Relaxed structures from a DFT study of the gas-phase reaction HfCpCl3 + Si(OH)(NH2)3 → Hf(OSi(NH2)3)Cl3 + CpH; second reactant: a molecular model of a silanol on nitride, surface modeled: silicon nitride

They can include metastable forms and fragments. Learned potentials proposed many of the starting structures.

The reactants' complex (5 C, 3 Cl, 12 H, 1 Hf, 3 N, 1 O and 1 Si atoms, singlet), relaxed in ωB97X-D3(BJ):
26
pbc="F F F"
Hf -0.454 0.735 0.436
C -2.46 0.105 -0.895
H -2.598 -0.949 -1.135
C -2.952 0.754 0.269
H -3.504 0.28 1.078
C -2.556 2.11 0.211
H -2.75 2.864 0.971
C -1.804 2.299 -0.973
H -1.317 3.222 -1.284
C -1.75 1.06 -1.662
H -1.212 0.872 -2.591
Cl -1.07 -1.346 1.701
Cl -0.304 2.129 2.387
Cl 1.318 1.893 -0.854
N 3.163 -1.038 -0.995
H 4.108 -1.243 -0.709
H 3.116 -0.258 -1.635
Si 1.866 -1.291 0.053
N 1.591 -0.094 1.309
H 2.249 0.675 1.34
H 1.411 -0.443 2.243
N 1.946 -2.836 0.728
H 1.32 -3.115 1.468
H 2.337 -3.614 0.222
O 0.455 -1.007 -0.849
H -0.146 -1.763 -0.832
